Relaxed point defects in SrAl2Ge2O8 (C2/c)

Each is one defect in a periodic cell, named by the atoms that it adds and removes. Nearby atoms may have rearranged, and its site needn't be the most stable one. Unless it was free, the lattice is the bulk crystal's, which may come from another functional.

One interstitial Ag atom (AgAl8Ge8O32Sr4), relaxed in r2SCAN with the lattice free:
53
Lattice="-1.511 0 8.4815 -8.2174 -6.6965 8.5016 8.2174 -6.6965 -8.5016" pbc="T T T"
O 5.791 -8.382 -5.987
O 4.118 -5.034 -4.25
Al 5.457 -5.707 -3.308
O 5.593 -7.433 -3.226
Sr 2.978 -3.374 -2.565
O 2.398 -8.476 -2.477
O 5.058 -4.98 -1.769
O 1.907 -6.025 -1.024
Ge 2.028 -7.744 -0.943
O 1.55 -3.385 -0.559
O 0.697 -11.678 -0.053
O 0.701 -8.454 -0.054
O 3.366 -8.415 0
Al 1.076 -4.964 0.081
Ge 1.076 -1.801 0.062
Al 4.694 -7.702 0.919
O 4.851 -5.984 0.969
Sr 2.138 -10.076 1.645
O 1.675 -5.058 1.736
Ag -0.375 -3.373 2.114
O 1.153 -7.46 3.264
Ge 1.28 -5.744 3.305
O 0.766 -10.06 3.676
Al -1.827 -4.964 4.146
O -0.065 -5.032 4.206
Ge -1.826 -1.801 4.165
O -0.068 -1.723 4.224
O -1.448 -11.678 4.28
Ge 0.295 -11.615 4.342
O -1.451 -8.454 4.281
Al 0.294 -8.514 4.363
O -2.301 -3.385 4.786
Ge -2.779 -7.744 5.17
O -2.658 -6.025 5.252
O -3.149 -8.476 6.704
Sr -3.728 -3.374 6.792
O -6.344 -7.433 7.454
Al -6.208 -5.707 7.535
Al -2.555 -8.514 8.346
Ge -2.556 -11.615 8.367
O -4.869 -5.034 8.477
O -2.197 -5.032 8.503
O -2.194 -1.723 8.485
O -3.028 -10.06 9.033
O -3.415 -7.46 9.444
Ge -3.542 -5.744 9.404
O -6.542 -8.382 10.214
O -3.936 -5.058 10.973
Sr -4.4 -10.076 11.064
O -7.113 -5.984 11.739
Al -6.956 -7.702 11.79
O -5.628 -8.415 12.709
O -7.32 -4.98 14.478
